Relaxed structures from a DFT study of interstitial H in amorphous In-Ga-Zn oxide (In:Ga:Zn = 5:1:6)

They can include metastable forms and reference structures, such as a clean host or a free molecule. Learned potentials proposed many of the starting structures, and made any amorphous part.

A periodic cell (Ga6HIn30O90Zn36, charge -1), relaxed in r2SCAN:
163
Lattice="12.6607 0 0 0 12.6607 0 0 0 12.6607" pbc="T T T"
O 10.024 4.359 0.128
Zn 0.443 7.021 0.082
O 7.418 0.503 0.172
Zn 2.482 2.216 0.187
O 5.689 7.035 0.327
O 11.271 7.811 0.268
O 2.473 11.773 0.281
Zn 5.877 1.991 0.605
O 6.989 3.603 0.648
O 2.783 4.173 0.57
In 3.816 6.006 0.561
In 2.701 9.71 0.675
O 7.003 9.509 0.866
In 6.215 11.443 0.863
In 11.594 0.54 1.232
In 6.877 5.6 1.31
O 3.302 7.794 1.522
O 12.049 2.694 1.621
O 8.652 6.882 1.569
Zn 5.223 8.504 1.68
O 4.535 10.354 1.664
Ga 10.244 3.391 1.762
O 11.63 9.901 1.833
Zn 9.787 10.639 1.761
Zn 8.258 0.775 1.962
O 0.563 6.653 2.02
O 2.344 1.73 2.07
O 4.836 5.118 2.231
Zn 2.362 12.408 2.189
Zn 11.658 7.945 2.419
Zn 7.796 8.444 2.353
O 9.986 12.503 2.368
O 5.408 2.36 2.482
O 8.903 2.468 2.552
Zn 0.078 4.889 2.576
O 2.035 10.104 2.618
In 3.505 3.479 2.697
O 6.599 12.482 2.707
O 0.321 12.554 2.703
O 10.841 4.66 3.003
Zn 7.216 3.238 3.124
O 6.058 7.706 3.228
O 8.655 9.945 3.22
O 7.564 5.146 3.278
Zn 9.456 5.992 3.273
In 2.121 7.783 3.26
In 0.579 1.976 3.419
In 0.198 10.491 3.472
O 1.486 3.918 3.557
Zn 4.056 10.422 3.613
Zn 4.896 6.22 3.836
O 3.521 12.306 3.868
In 5.181 0.97 4.035
O 10.481 7.53 3.994
Zn 7.412 11.257 4.039
O 2.976 6.031 4.106
O 0.323 8.399 4.104
O 11.322 1.997 4.448
In 10.415 0.131 4.484
O 3.63 8.739 4.581
O 11.106 10.784 4.624
O 3.923 2.667 4.783
O 5.801 10.511 4.779
O 8.422 0.045 4.868
O 6.891 2.54 4.971
Zn 10.663 3.812 5.003
Zn 7.637 6.081 5.048
Zn 5.844 8.59 4.984
Ga 1.74 5.153 5.116
In 9.56 9.201 5.057
O 1.083 1.132 5.28
O 12.508 5.024 5.391
O 9.351 5.226 5.439
O 7.781 8.01 5.383
O 1.266 10.676 5.531
Zn 2.381 12.306 5.462
Zn 5.405 3.621 5.631
O 5.736 5.578 5.619
In 12.006 7.085 5.587
Ga 7.577 1.18 6.013
O 5.834 0.402 6.125
Zn 2.374 2.265 6.188
O 1.427 7.058 6.263
In 2.444 8.997 6.271
Zn 12.166 1.432 6.574
O 2.176 4.144 6.599
O 11.213 8.789 6.605
In 12.108 10.709 6.562
Zn 5.431 11.177 6.554
O 8.702 10.373 6.688
O 11.022 12.496 6.711
O 10.928 3.034 6.955
O 5.504 8.218 7.027
O 3.081 0.642 7.096
Ga 5.326 6.419 7.217
Zn 7.496 8.932 7.244
O 3.627 10.602 7.157
Zn 9.417 5.548 7.328
In 12.645 4.169 7.51
O 8.424 1.119 7.634
Zn 4.864 1.293 7.591
O 5.3 3.249 7.593
O 11.297 6.056 7.69
O 0.736 2.211 7.919
O 8.685 7.518 8.027
In 9.316 11.877 8.025
Zn 3.422 4.095 8.125
Zn 1.864 6.66 8.147
O 3.807 5.993 8.156
O 8.446 4.174 8.335
O 6.199 10.517 8.274
O 2.559 8.449 8.394
O 0.499 11.017 8.421
In 10.687 8.124 8.581
In 2.555 11.86 8.552
In 9.815 2.559 8.693
Ga 6.671 3.947 8.703
O 6.32 5.81 8.712
In 4.522 9.274 8.804
O 1.111 5.145 9.072
O 10.407 10.147 9.217
O 4.921 0.617 9.398
O 12.603 7.84 9.471
O 10.716 0.212 9.608
Zn 1.448 1.988 9.648
Ga 11.769 11.384 9.645
O 3.115 3.19 9.771
O 11.289 3.705 9.837
In 7.843 6.9 9.82
In 11.909 5.803 9.916
In 6.297 11.853 9.871
Zn 4.721 6.372 9.976
O 8.302 11.68 10.027
O 5.693 8.072 10.137
In 1.389 9.183 10.09
O 3.161 10.441 10.073
O 10.096 6.716 10.245
O 2.081 0.266 10.29
O 8.731 2.125 10.416
O 6.229 3.467 10.39
Zn 4.712 2.302 10.495
Zn 9.155 10.065 10.875
In 2.003 4.515 11.082
O 12.641 10.626 11.094
O 3.344 6.088 11.192
O 8.336 8.422 11.236
In 9.238 0.359 11.424
O 1.02 2.606 11.523
Zn 3.754 12.32 11.454
In 8.092 3.665 11.578
O 7.842 5.728 11.572
O 5.392 11.246 11.611
Zn 1.031 12.175 11.738
O 0.146 5.328 11.8
In 11.678 3.253 11.87
Zn 6.488 8.532 11.898
O 1.473 8.574 12.113
O 4.262 1.505 12.235
H 12.509 0.352 12.343
In 9.599 6.733 12.332
O 9.955 11.036 12.406
Zn 11.636 9.712 12.528
O 10.4 1.633 12.574

A periodic cell (Ga6HIn30O90Zn36, charge -1), relaxed in HSE06:
163
Lattice="12.6607 0 0 0 12.6607 0 0 0 12.6607" pbc="T T T"
O 10.036 4.32 0.119
Zn 0.432 7.028 0.083
O 7.428 0.481 0.16
Zn 2.469 2.209 0.168
O 11.257 7.812 0.266
O 2.488 11.746 0.268
O 5.682 6.989 0.357
Zn 5.891 1.97 0.593
O 6.963 3.622 0.617
O 2.784 4.157 0.577
In 3.803 5.987 0.591
In 2.704 9.699 0.7
O 6.982 9.476 0.88
In 6.222 11.413 0.862
In 11.602 0.534 1.23
In 6.864 5.579 1.346
O 12.039 2.661 1.647
O 8.643 6.858 1.563
O 3.292 7.774 1.554
Zn 5.216 8.477 1.702
O 4.538 10.33 1.665
Ga 10.251 3.378 1.754
O 11.638 9.903 1.829
Zn 9.802 10.638 1.774
Zn 8.264 0.754 1.944
O 0.564 6.644 2.016
O 2.338 1.706 2.054
Zn 2.362 12.384 2.181
O 4.796 5.093 2.268
Zn 11.668 7.946 2.418
Zn 7.791 8.423 2.366
O 10 12.502 2.364
O 5.433 2.329 2.476
O 8.894 2.46 2.513
Zn 0.072 4.875 2.528
O 2.034 10.139 2.616
In 3.528 3.41 2.665
O 0.315 12.549 2.706
O 6.599 12.459 2.692
O 10.844 4.639 3.001
Zn 7.237 3.221 3.152
O 8.658 9.93 3.223
O 7.561 5.134 3.282
Zn 9.47 5.981 3.289
O 6.041 7.679 3.256
In 2.122 7.795 3.292
In 0.571 1.949 3.41
O 1.485 3.885 3.506
In 0.195 10.498 3.464
Zn 4.068 10.428 3.619
Zn 4.849 6.205 3.861
O 3.539 12.313 3.871
In 5.187 0.966 4.038
O 10.493 7.53 4.003
Zn 7.416 11.253 4.036
O 0.317 8.417 4.061
O 2.928 6.074 4.188
In 10.41 0.12 4.481
O 11.319 1.976 4.468
O 3.611 8.763 4.598
O 11.107 10.786 4.616
O 3.926 2.667 4.756
O 5.811 10.51 4.794
O 8.423 0.054 4.857
O 6.891 2.541 4.987
Zn 10.648 3.806 4.999
Ga 1.74 5.018 5.037
Zn 7.61 6.078 5.045
Zn 5.85 8.594 4.994
In 9.566 9.199 5.057
O 1.083 1.147 5.269
O 12.55 5.071 5.397
O 9.331 5.219 5.422
O 7.798 8.01 5.377
Zn 2.376 12.322 5.447
O 1.258 10.695 5.527
Zn 5.391 3.617 5.637
O 5.717 5.587 5.638
In 12.049 7.131 5.573
Ga 7.579 1.174 6.013
O 5.835 0.41 6.125
Zn 2.338 2.249 6.244
In 2.455 9.049 6.306
O 1.36 7.257 6.355
In 12.108 10.709 6.548
Zn 12.144 1.448 6.56
O 2.183 4.143 6.585
O 11.199 8.803 6.595
Zn 5.434 11.18 6.565
O 8.709 10.385 6.692
O 11.028 12.487 6.701
O 10.929 3.067 6.952
O 5.529 8.234 7.039
O 3.074 0.634 7.111
Ga 5.315 6.443 7.232
Zn 7.522 8.922 7.234
O 3.622 10.617 7.174
Zn 9.427 5.566 7.305
In 12.641 4.197 7.504
O 8.451 1.123 7.618
Zn 4.86 1.295 7.596
O 5.281 3.262 7.597
O 11.301 6.061 7.692
O 0.728 2.24 7.895
O 8.705 7.515 8.033
In 9.333 11.885 8.023
Zn 3.403 4.135 8.137
O 3.796 6.021 8.162
Zn 1.827 6.719 8.165
O 8.422 4.193 8.302
O 6.183 10.546 8.299
O 0.491 11.011 8.402
O 2.618 8.469 8.47
In 10.718 8.116 8.571
In 2.529 11.856 8.553
In 9.785 2.608 8.668
Ga 6.652 3.971 8.693
O 6.312 5.83 8.719
In 4.538 9.309 8.838
O 1.108 5.154 9.06
O 10.404 10.114 9.22
O 4.954 0.64 9.403
O 12.637 7.839 9.461
O 10.722 0.165 9.601
Zn 1.44 2.007 9.635
Ga 11.769 11.34 9.635
O 3.102 3.212 9.777
O 11.279 3.724 9.812
In 7.86 6.896 9.806
In 11.916 5.81 9.916
In 6.306 11.876 9.885
Zn 4.684 6.409 9.982
O 8.303 11.693 10.015
In 1.42 9.173 10.118
O 3.164 10.487 10.086
O 10.125 6.746 10.249
O 5.672 8.082 10.155
O 2.058 0.282 10.265
O 8.78 2.15 10.422
O 6.249 3.45 10.37
Zn 4.703 2.317 10.49
Zn 9.139 10.064 10.858
In 1.99 4.521 11.09
O 12.649 10.604 11.085
O 3.347 6.061 11.23
O 8.325 8.412 11.225
In 9.258 0.357 11.396
Zn 3.759 12.31 11.447
O 0.994 2.625 11.512
O 7.88 5.725 11.532
In 8.08 3.67 11.57
O 5.415 11.263 11.615
Zn 1.051 12.141 11.715
In 11.647 3.234 11.821
O 0.146 5.338 11.785
Zn 6.49 8.48 11.915
O 1.513 8.563 12.12
O 4.258 1.508 12.224
In 9.584 6.757 12.322
H 12.568 0.343 12.391
O 9.945 11.016 12.398
O 10.444 1.592 12.538
Zn 11.609 9.719 12.525
